Relaxed structures: Im-3m K(110) on I4/mmm TiAl3(112)

4 cells of K(110) on 3 of TiAl3(112), with [001] along [1-10]; the film is strained by +1.7% and +1.1% in the plane and −1.2% along its normal. The learned potential PET-MAD placed the film on the substrate, for up to three pairs of terminations. DFT then relaxed up to 6 Å on each side of the interface, with the rest of the substrate held and the rest of the film rigid, and the same atoms of each slab alone.

The interface (Al54K16Ti18), relaxed in r2SCAN+rVV10:
88
Lattice="0 5.3961 0 -15.1633 0 0 0 0 40.32" pbc="T T F"
Al -12.444 0.004 7.33
Al -7.389 0.004 7.33
Al -2.335 0.004 7.33
Al -14.844 1.389 7.383
Al -9.789 1.389 7.383
Al -4.735 1.389 7.383
Ti -12.25 2.7 7.437
Ti -7.196 2.7 7.437
Ti -2.141 2.7 7.437
Al -14.846 4.015 7.384
Al -9.791 4.015 7.384
Al -4.737 4.015 7.384
Ti -10.835 0.001 9.626
Ti -5.78 0.001 9.626
Ti -0.726 0.001 9.626
Al -13.354 1.349 9.655
Al -8.3 1.349 9.655
Al -3.245 1.349 9.655
Al -10.803 2.699 9.69
Al -5.748 2.699 9.69
Al -0.694 2.699 9.69
Al -13.353 4.047 9.655
Al -8.299 4.047 9.655
Al -3.244 4.047 9.655
Al -14.43 0 11.936
Al -9.375 0 11.936
Al -4.321 0 11.936
Al -11.902 1.349 11.936
Al -6.848 1.349 11.936
Al -1.793 1.349 11.936
Ti -14.43 2.698 11.936
Ti -9.375 2.698 11.936
Ti -4.321 2.698 11.936
Al -11.902 4.047 11.936
Al -6.848 4.047 11.936
Al -1.793 4.047 11.936
Ti -12.989 0 14.217
Ti -7.935 0 14.217
Ti -2.88 0 14.217
Al -10.462 1.349 14.217
Al -5.408 1.349 14.217
Al -0.353 1.349 14.217
Al -12.989 2.698 14.217
Al -7.935 2.698 14.217
Al -2.88 2.698 14.217
Al -10.462 4.047 14.217
Al -5.408 4.047 14.217
Al -0.353 4.047 14.217
Al -11.552 0.003 16.455
Al -6.506 0.002 16.478
Al -1.447 0.004 16.466
Al -9.03 1.348 16.51
Al -3.966 1.342 16.493
Al -14.079 1.351 16.516
Ti -11.534 2.698 16.548
Ti -6.492 2.701 16.527
Al -14.092 4.049 16.489
Al -9.027 4.047 16.524
Al -3.961 4.063 16.502
Ti -1.427 2.703 16.555
Ti -10.145 0.004 18.694
Ti -5.067 0.008 18.722
Al -12.622 4.097 18.691
Ti -0.012 5.394 18.692
Al -12.606 1.317 18.772
Al -7.544 1.324 18.755
Al -2.491 1.316 18.762
Al -4.915 2.704 18.79
Al -7.538 4.087 18.798
Al -2.483 4.087 18.799
Al -15.096 2.7 19.003
Al -10.033 2.702 18.992
K -8.792 0.341 21.869
K -12.565 3.104 21.87
K -1.193 0.349 21.95
K -5.018 3.007 21.984
K -12.804 0.386 25.649
K -5.234 0.348 25.674
K -9.024 3.069 25.654
K -1.429 3.068 25.677
K -8.971 0.375 29.405
K -1.39 0.375 29.405
K -12.762 3.073 29.405
K -5.181 3.073 29.405
K -12.761 0.373 33.103
K -5.179 0.373 33.103
K -8.97 3.071 33.103
K -1.388 3.071 33.103

The strained slab of Im-3m K(110) alone (K16), relaxed in r2SCAN+rVV10:
16
Lattice="0 5.3961 0 -15.1633 0 0 0 0 25.6" pbc="T T F"
K -8.633 0.376 7.273
K -1.065 0.374 7.281
K -12.429 3.07 7.279
K -4.85 3.082 7.277
K -12.781 0.382 10.964
K -5.201 0.382 10.96
K -8.988 3.079 10.96
K -1.412 3.079 10.963
K -8.969 0.38 14.628
K -1.388 0.38 14.628
K -12.76 3.078 14.628
K -5.178 3.078 14.628
K -12.759 0.378 18.327
K -5.177 0.378 18.327
K -8.968 3.076 18.327
K -1.386 3.076 18.327
